Relaxed surfaces of AcRh3B (Pm-3m)

Miller indices refer to the conventional cell with roughly a = 4.3 Å. A slab's termination, or an adsorbate's site, needn't be the most stable one. Unless it was free, the lattice is the bulk crystal's, which may come from another functional.

A (111) slab (6 Ac, 6 B and 18 Rh atoms), relaxed in RPBE:
30
Lattice="6.1789 0 0 0 10.7021 0 0 0 23.3675" pbc="T T F"
B 0 10.589 8.781
Ac 0 3.706 8.885
Rh 0 8.621 8.974
Ac 3.089 8.998 8.999
Rh 1.577 1.096 9.186
Rh 4.602 1.096 9.186
Rh 1.601 6.26 9.314
Rh 4.578 6.26 9.314
Rh 3.089 3.612 9.373
B 0 7.03 10.388
B 3.089 1.867 10.539
Ac 0 0 11.684
Rh 3.089 0 11.684
Rh 1.494 2.679 11.714
Rh 4.685 2.679 11.714
Rh 0 5.351 11.684
Ac 3.089 5.351 11.684
Rh 1.494 8.023 11.653
Rh 4.685 8.023 11.653
B 3.089 8.836 12.829
B 0 3.672 12.98
Rh 3.089 7.09 13.994
Rh 1.601 4.442 14.053
Rh 4.578 4.442 14.053
Rh 1.577 9.606 14.182
Rh 4.602 9.606 14.182
Ac 3.089 1.704 14.368
Rh 0 2.081 14.394
Ac 0 6.996 14.483
B 0 0.113 14.587

A (111) slab with N added as an adsorbate (6 Ac, 6 B, 1 N and 18 Rh atoms), relaxed in RPBE with the first 19 atoms held:
31
Lattice="6.1789 0 0 0 10.7021 0 0 0 23.3675" pbc="T T F"
B 0 10.589 7.531
Ac 0 3.706 7.635
Rh 0 8.621 7.724
Ac 3.089 8.998 7.749
Rh 1.577 1.096 7.936
Rh 4.602 1.096 7.936
Rh 3.089 3.612 8.123
Rh 1.601 6.26 8.064
Rh 4.578 6.26 8.064
B 0 7.03 9.138
B 3.089 1.867 9.289
Ac 0 0 10.434
Rh 3.089 0 10.434
Rh 0 5.351 10.434
Ac 3.089 5.351 10.434
Rh 1.494 8.023 10.403
Rh 4.685 8.023 10.403
Rh 1.494 2.679 10.464
Rh 4.685 2.679 10.464
B 3.065 8.788 11.536
B 0.026 3.724 11.734
Rh 1.644 4.509 12.807
Rh 4.592 4.488 12.799
Rh 3.087 7.064 12.764
Rh 1.674 9.526 12.895
Rh 4.568 9.485 12.925
Rh 0.03 2.137 13.012
Ac 3.205 1.695 13.206
Ac 0.004 7.004 13.262
B 6.016 10.689 13.675
N 1.057 0.552 13.982

A (111) slab with N added as an adsorbate (6 Ac, 6 B, 1 N and 18 Rh atoms), relaxed in RPBE with the first 19 atoms held:
31
Lattice="6.1789 0 0 0 10.7021 0 0 0 23.3675" pbc="T T F"
B 0 10.589 7.531
Ac 0 3.706 7.635
Rh 0 8.621 7.724
Ac 3.089 8.998 7.749
Rh 1.577 1.096 7.936
Rh 4.602 1.096 7.936
Rh 3.089 3.612 8.123
Rh 1.601 6.26 8.064
Rh 4.578 6.26 8.064
B 0 7.03 9.138
B 3.089 1.867 9.289
Ac 0 0 10.434
Rh 3.089 0 10.434
Rh 0 5.351 10.434
Ac 3.089 5.351 10.434
Rh 1.494 8.023 10.403
Rh 4.685 8.023 10.403
Rh 1.494 2.679 10.464
Rh 4.685 2.679 10.464
B 3.15 8.885 11.549
B 6.103 3.654 11.679
Rh 1.53 4.192 12.929
Rh 3.409 7.206 12.865
Rh 1.628 9.496 12.906
Rh 4.753 9.783 12.867
Rh 5.902 1.954 12.975
Rh 4.419 4.519 12.958
Ac 2.946 1.569 13.202
Ac 0.204 7.008 13.253
B 0.208 0.1 13.509
N 2.8 5.514 13.538

A (111) slab (6 Ac, 6 B and 18 Rh atoms), relaxed in RPBE with the first 19 atoms held:
30
Lattice="6.1789 0 0 0 10.7021 0 0 0 23.3675" pbc="T T F"
B 0 10.589 7.531
Ac 0 3.706 7.635
Rh 0 8.621 7.724
Ac 3.089 8.998 7.749
Rh 1.577 1.096 7.936
Rh 4.602 1.096 7.936
Rh 3.089 3.612 8.123
Rh 1.601 6.26 8.064
Rh 4.578 6.26 8.064
B 0 7.03 9.138
B 3.089 1.867 9.289
Ac 0 0 10.434
Rh 3.089 0 10.434
Rh 0 5.351 10.434
Ac 3.089 5.351 10.434
Rh 1.494 8.023 10.403
Rh 4.685 8.023 10.403
Rh 1.494 2.679 10.464
Rh 4.685 2.679 10.464
B 3.14 8.851 11.579
B 6.175 3.666 11.747
Rh 3.149 7.109 12.744
Rh 1.558 4.444 12.827
Rh 4.563 4.483 12.791
Rh 1.624 9.5 12.947
Rh 4.649 9.766 12.902
Ac 2.928 1.724 13.139
Rh 5.949 1.998 13.057
Ac 6.154 7.014 13.224
B 0.192 0.098 13.392

A (111) slab with O added as an adsorbate (6 Ac, 6 B, 1 O and 18 Rh atoms), relaxed in RPBE with the first 19 atoms held:
31
Lattice="6.1789 0 0 0 10.7021 0 0 0 23.3675" pbc="T T F"
B 0 10.589 7.531
Ac 0 3.706 7.635
Rh 0 8.621 7.724
Ac 3.089 8.998 7.749
Rh 1.577 1.096 7.936
Rh 4.602 1.096 7.936
Rh 3.089 3.612 8.123
Rh 1.601 6.26 8.064
Rh 4.578 6.26 8.064
B 0 7.03 9.138
B 3.089 1.867 9.289
Ac 0 0 10.434
Rh 3.089 0 10.434
Rh 0 5.351 10.434
Ac 3.089 5.351 10.434
Rh 1.494 8.023 10.403
Rh 4.685 8.023 10.403
Rh 1.494 2.679 10.464
Rh 4.685 2.679 10.464
B 3.12 8.798 11.625
B 6.133 3.673 11.781
Rh 1.561 4.463 12.801
Rh 4.568 4.508 12.834
Rh 3.121 7.066 12.786
Rh 1.646 9.648 12.779
Rh 4.705 9.824 12.817
Rh 6.103 1.92 12.855
Ac 3.009 1.718 13.218
Ac 0 7.112 13.19
B 6.09 10.614 14.076
O 0.913 0.439 14.726

A (111) slab with O added as an adsorbate (6 Ac, 6 B, 1 O and 18 Rh atoms), relaxed in RPBE with the first 19 atoms held:
31
Lattice="6.1789 0 0 0 10.7021 0 0 0 23.3675" pbc="T T F"
B 0 10.589 7.531
Ac 0 3.706 7.635
Rh 0 8.621 7.724
Ac 3.089 8.998 7.749
Rh 1.577 1.096 7.936
Rh 4.602 1.096 7.936
Rh 3.089 3.612 8.123
Rh 1.601 6.26 8.064
Rh 4.578 6.26 8.064
B 0 7.03 9.138
B 3.089 1.867 9.289
Ac 0 0 10.434
Rh 3.089 0 10.434
Rh 0 5.351 10.434
Ac 3.089 5.351 10.434
Rh 1.494 8.023 10.403
Rh 4.685 8.023 10.403
Rh 1.494 2.679 10.464
Rh 4.685 2.679 10.464
B 3.089 8.848 11.61
B 0 3.613 11.82
Rh 1.564 4.493 12.817
Rh 4.615 4.493 12.817
Rh 3.089 7.125 12.77
Rh 1.61 9.74 12.782
Rh 4.569 9.74 12.782
Rh 0 1.679 12.863
Ac 3.089 1.792 13.153
Ac 0 7.17 13.249
B 0 0.087 14.143
O 0 9.681 14.821

A (111) slab with O added as an adsorbate (6 Ac, 6 B, 1 O and 18 Rh atoms), relaxed in RPBE with the first 19 atoms held:
31
Lattice="6.1789 0 0 0 10.7021 0 0 0 23.3675" pbc="T T F"
B 0 10.589 7.531
Ac 0 3.706 7.635
Rh 0 8.621 7.724
Ac 3.089 8.998 7.749
Rh 1.577 1.096 7.936
Rh 4.602 1.096 7.936
Rh 3.089 3.612 8.123
Rh 1.601 6.26 8.064
Rh 4.578 6.26 8.064
B 0 7.03 9.138
B 3.089 1.867 9.289
Ac 0 0 10.434
Rh 3.089 0 10.434
Rh 0 5.351 10.434
Ac 3.089 5.351 10.434
Rh 1.494 8.023 10.403
Rh 4.685 8.023 10.403
Rh 1.494 2.679 10.464
Rh 4.685 2.679 10.464
B 3.089 8.888 11.677
B 0 3.644 11.79
Rh 1.585 4.467 12.819
Rh 4.594 4.467 12.819
Rh 3.089 7.141 12.762
Rh 1.456 9.794 12.764
Rh 4.722 9.794 12.764
Rh 0 1.879 12.881
Ac 3.089 1.723 13.205
Ac 0 7.109 13.188
B 0 10.635 14.173
O 0 0.887 15.043

A (111) slab (6 Ac, 6 B and 18 Rh atoms), relaxed in RPBE with the first 19 atoms held:
30
Lattice="6.1789 0 0 0 10.7021 0 0 0 23.3675" pbc="T T F"
B 0 10.589 7.531
Ac 0 3.706 7.635
Rh 0 8.621 7.724
Ac 3.089 8.998 7.749
Rh 1.577 1.096 7.936
Rh 4.602 1.096 7.936
Rh 3.089 3.612 8.123
Rh 1.601 6.26 8.064
Rh 4.578 6.26 8.064
B 0 7.03 9.138
B 3.089 1.867 9.289
Ac 0 0 10.434
Rh 3.089 0 10.434
Rh 0 5.351 10.434
Ac 3.089 5.351 10.434
Rh 1.494 8.023 10.403
Rh 4.685 8.023 10.403
Rh 1.494 2.679 10.464
Rh 4.685 2.679 10.464
B 3.089 8.853 11.581
B 0 3.636 11.782
Rh 1.571 4.45 12.811
Rh 4.608 4.45 12.81
Rh 3.09 7.167 12.761
Rh 1.529 9.783 12.849
Rh 4.649 9.783 12.849
Rh 0 1.743 12.898
Ac 3.09 1.77 13.182
Ac 0 7.091 13.159
B 6.178 10.655 13.831
